Relaxed structures: amorphous SiO2/HfO2 with an oxide layer of 75% Dy and 25% Bi

Each slab has the added oxide between SiO2 below and HfO2 above. Learned potentials melted, quenched and relaxed it. DFT then relaxed only its middle, for up to 12 steps.

A slab (Bi2Dy6Hf24O108Si24), relaxed in r2SCAN:
164
Lattice="10.5 0 0 0 10.5 0 0 0 29" pbc="T T F"
O 7.371 4.934 5.084
O 4.651 5.591 5.056
O 1.428 1.684 5.331
O 9.384 2.866 5.326
O 2.756 3.813 5.292
O 6.246 7.569 5.27
O 9.777 0.232 5.595
Si 6.162 5.963 5.573
O 4.251 1.66 5.758
Si 10.389 1.69 5.899
O 6.855 2.518 5.935
Si 8.045 3.649 5.912
Si 3.29 5.213 5.875
O 2.093 6.323 5.887
O 6.211 10.37 5.896
Si 2.782 2.344 5.98
O 8.3 8.687 6.044
O 0.492 8.458 6.234
Si 6.706 8.83 6.216
Si 5.757 1.38 6.371
Si 9.676 9.382 6.479
Si 1.117 7.121 6.925
O 6.214 5.723 7.178
O 8.59 4.231 7.352
O 3.717 4.89 7.405
O 10.267 6.33 7.411
O 10.495 1.789 7.531
O 2.528 2.356 7.598
O 6.161 8.542 7.713
O 5.701 1.542 7.984
O 9.468 9.701 8.05
O 0.676 4.146 8.216
Si 9.78 4.975 8.177
Si 5.046 5.304 8.21
O 2.06 7.514 8.196
Si 1.121 2.605 8.372
O 5.577 3.982 9.019
O 5.194 6.582 9.237
Si 6.165 7.922 9.199
Si 5.708 2.393 9.354
Si 8.967 9.008 9.424
O 7.798 7.856 9.454
O 9.347 5.354 9.686
Si 1.381 7.763 9.697
O 1.325 2.228 9.919
O 10.356 8.297 9.862
O 4.383 1.976 10.161
O 6.937 1.939 10.331
O 5.521 8.895 10.314
O 2.37 8.816 10.364
O 8.45 10.199 10.364
O 9.4 2.179 10.592
O 1.219 6.41 10.642
Si 8.213 1.169 11.037
Si 10.293 5.566 10.985
Si 0.344 2.559 11.184
O 0.381 4.154 11.475
O 2.846 0.564 11.645
Si 4.212 1.408 11.643
Si 2.558 9.507 11.818
Si 5.406 9.146 11.924
O 5.389 0.311 12.078
O 9.615 6.356 12.215
O 3.877 8.752 12.429
O 8.352 0.913 12.627
O 0.732 1.863 12.573
O 6.55 8.419 12.734
O 1.237 9.291 12.707
O 4.182 2.575 12.75
Dy 1.015 7.093 13.231
Dy 10.145 0.185 13.739
Dy 8.017 7.241 13.767
O 1.93 5.14 13.973
Dy 2.233 2.784 14.104
Bi 5.873 1.775 14.263
O 9.885 8.156 14.359
O 7.813 5.251 14.706
O 3.861 1.278 14.889
O 0.739 1.449 15.187
O 1.781 7.648 15.164
O 4.354 6.333 15.411
O 5.575 3.447 15.505
O 8.75 2.725 15.685
Hf 2.567 5.817 15.72
Si 8.66 4.355 15.78
O 7.281 8.012 15.818
O 6.092 0.137 15.975
O 10.236 4.848 15.958
O 9.359 10.133 15.996
O 2.937 3.73 16.089
Hf 0.221 8.185 16.347
Dy 6.213 6.122 16.411
Si 4.428 3.38 16.641
Bi 4.016 10.482 16.579
Hf 10.058 1.58 16.825
Hf 7.542 9.648 16.958
O 8.062 4.904 17.228
O 1.271 6.525 17.339
O 1.16 9.532 17.413
O 4.462 1.971 17.498
O 4.885 4.603 17.596
O 9.39 7.327 17.682
O 8.444 0.837 17.999
Hf 10.111 5.182 17.982
O 1.403 1.543 18.069
O 5.175 7.04 18.206
O 9.671 3.137 18.359
O 5.111 10.203 18.587
O 7.273 8.752 18.833
O 1.335 4.526 18.949
Hf 1.429 10.21 19.281
O 6.548 3.221 19.399
Hf 5.071 1.663 19.515
Hf 8.344 2.123 19.541
Hf 5.229 5.004 19.512
Dy 1.748 6.919 19.471
Hf 5.052 8.382 19.538
O 3.012 8.763 19.456
Hf 1.85 2.775 19.619
Hf 8.856 7.781 19.627
O 3.797 3.373 19.713
O 0.041 8.799 19.783
O 10.075 6.119 19.951
O 3.122 0.928 20.073
O 10.485 1.09 20.13
O 3.618 6.101 20.148
O 6.805 6.165 20.126
O 6.852 0.845 20.177
O 1.612 2.219 21.724
O 5.107 2.217 21.718
O 8.616 2.22 21.716
O 1.613 7.467 21.721
O 5.11 7.468 21.721
O 8.613 7.471 21.718
O 1.611 4.945 21.914
O 5.108 4.946 21.91
O 8.61 4.948 21.911
O 1.613 10.194 21.912
O 5.109 10.196 21.916
O 8.612 10.2 21.912
Hf 3.36 0.815 22.209
Hf 6.861 0.814 22.203
Hf 10.364 0.816 22.205
Hf 3.359 6.066 22.205
Hf 6.859 6.065 22.204
Hf 10.36 6.065 22.204
Hf 1.61 3.481 23.306
Hf 5.109 3.48 23.299
Hf 8.61 3.479 23.299
Hf 1.611 8.73 23.303
Hf 5.11 8.729 23.304
Hf 8.612 8.732 23.3
O 3.361 2.191 23.678
O 6.861 2.19 23.669
O 10.361 2.191 23.676
O 3.36 4.633 23.732
O 6.857 4.63 23.725
O 10.358 4.631 23.729
O 3.36 7.44 23.676
O 6.862 7.441 23.672
O 10.361 7.442 23.672
O 3.359 9.882 23.736
O 6.861 9.881 23.729
O 10.361 9.883 23.73

A slab (Bi2Dy6Hf24O108Si24), relaxed in r2SCAN:
164
Lattice="10.5 0 0 0 10.5 0 0 0 29" pbc="T T F"
O 0.847 8.879 5.025
O 0.932 1.259 5.241
O 0.265 6.257 5.352
O 2.784 7.264 5.367
Si 1.23 7.497 5.795
O 1.045 3.868 5.946
Si 0.783 10.255 5.876
O 8.918 4.305 6.014
O 5.348 8.243 5.978
O 4.71 5.647 6.105
Si 4.135 7.156 6.224
Si 10.377 4.962 6.259
Si 1.398 2.364 6.37
O 9.794 10.191 6.473
O 8.168 1.87 6.596
O 2.973 2.084 6.671
O 4.761 0.127 6.762
O 6.418 3.913 6.792
O 2.071 10.156 6.895
Si 7.937 3.423 6.969
Si 5.804 9.42 7.046
O 7.31 9.97 6.977
Si 8.584 0.428 7.22
Si 3.33 0.616 7.301
Si 5.347 4.935 7.421
O 1.03 7.616 7.425
O 0.608 2.029 7.751
O 10.328 5.417 7.821
O 3.703 7.353 7.783
O 4.253 4.157 8.33
O 5.888 6.121 8.443
O 8.192 3.64 8.543
O 5.713 8.797 8.549
Si 0.256 6.779 8.59
O 9.165 0.664 8.741
Si 4.938 7.411 8.84
O 3.46 0.611 8.908
Si 10.37 1.679 9.14
O 9.74 7.909 9.185
O 1.243 6.254 9.765
Si 4.213 3.538 9.857
O 8.975 5.749 9.914
Si 8.806 4.142 9.952
O 0.96 0.932 10.076
O 10.027 3.008 10.051
Si 2.591 1.109 10.19
O 5.419 2.458 10.166
O 2.799 2.755 10.162
O 4.456 7.346 10.365
Si 9.081 7.263 10.529
O 4.231 4.777 10.893
O 7.697 8.012 10.861
O 6.183 10.365 10.892
Si 6.04 1.446 11.331
O 8.002 4.128 11.34
Si 1.02 6.145 11.382
Si 3.984 6.264 11.477
O 2.83 0.588 11.669
O 7.589 1.748 11.671
O 10.237 7.169 11.691
Si 7.013 9.222 11.721
O 0.757 4.713 11.998
O 2.476 6.646 11.953
Dy 1.145 2.629 12.472
Si 8.118 3.025 12.533
O 8.21 9.809 12.637
O 5.136 1.664 12.658
O 5.923 8.614 12.728
O 4.879 6.356 12.814
O 9.542 2.85 13.24
O 2.959 3.482 13.382
Dy 3.676 0.23 13.675
O 7.017 3.385 13.664
Si 5.114 7.674 13.755
O 3.758 8.507 14.127
Hf 4.959 3.28 14.159
O 1.597 1.259 14.323
Si 8.076 9.889 14.264
Bi 2.177 5.084 14.709
O 6.576 10.192 14.773
O 8.997 0.621 14.897
O 4.267 5.046 15.006
O 8.751 8.571 14.954
Bi 0.429 10.043 15.032
O 4.242 1.754 15.15
O 5.718 7.308 15.218
Dy 8.11 3.032 15.746
O 5.974 3.615 15.931
O 7.913 5.354 15.969
O 1.869 3.558 16.142
O 2.669 10.206 16.096
Hf 5.894 5.524 16.353
Dy 3.728 8.216 16.436
Hf 2.71 1.702 16.46
O 0.777 5.88 16.547
Dy 9.285 6.91 16.499
Dy 7.026 10.033 16.884
O 0.09 10.112 17.084
O 7.027 1.713 17.185
O 9.678 2.962 17.401
O 4.125 6.201 17.362
O 5.141 9.28 17.643
O 8.155 8.379 17.675
O 4.188 1.962 17.95
Hf 0.713 4.293 17.884
O 1.545 2.023 18.19
O 6.301 5.37 18.416
O 9.479 5.587 18.374
O 2.637 8.431 18.368
Hf 1.101 9.72 18.725
Hf 6.211 1.965 18.959
O 2.552 4.351 19.023
O 7.827 0.406 19.166
Hf 9.378 2.066 19.237
Hf 4.328 5.5 19.208
O 10.462 8.22 19.409
Hf 4.16 9.232 19.427
Hf 3.045 2.303 19.536
O 7.704 3.247 19.528
Hf 8.59 8.931 19.531
Hf 8.023 5.4 19.597
O 2.67 0.198 19.664
O 5.276 0.413 19.942
O 10.345 0.351 19.916
O 4.964 3.566 19.876
O 10.483 3.621 19.89
O 4.811 7.328 19.942
O 7.701 7.277 20.091
O 9.131 2.049 21.545
O 3.884 2.051 21.549
O 3.879 5.543 21.551
O 9.128 5.543 21.552
O 3.882 9.042 21.552
O 9.13 9.04 21.55
O 1.156 2.045 21.745
O 6.408 2.044 21.741
O 6.405 5.543 21.748
O 1.156 9.042 21.748
O 6.406 9.043 21.745
O 1.154 5.544 21.754
Hf 0.044 0.294 22.032
Hf 5.294 0.294 22.034
Hf 0.041 3.794 22.038
Hf 5.29 3.793 22.033
Hf 0.041 7.293 22.041
Hf 5.291 7.291 22.035
Hf 2.628 2.045 23.133
Hf 7.878 2.045 23.129
Hf 2.627 5.542 23.137
Hf 7.876 5.542 23.136
Hf 2.627 9.042 23.136
Hf 7.876 9.042 23.133
O 3.922 0.296 23.504
O 9.17 0.296 23.499
O 3.919 3.793 23.507
O 9.17 3.792 23.509
O 3.919 7.293 23.506
O 9.168 7.293 23.511
O 1.481 0.295 23.559
O 6.731 0.295 23.558
O 1.479 3.792 23.564
O 6.729 3.792 23.558
O 1.478 7.296 23.568
O 6.728 7.294 23.561
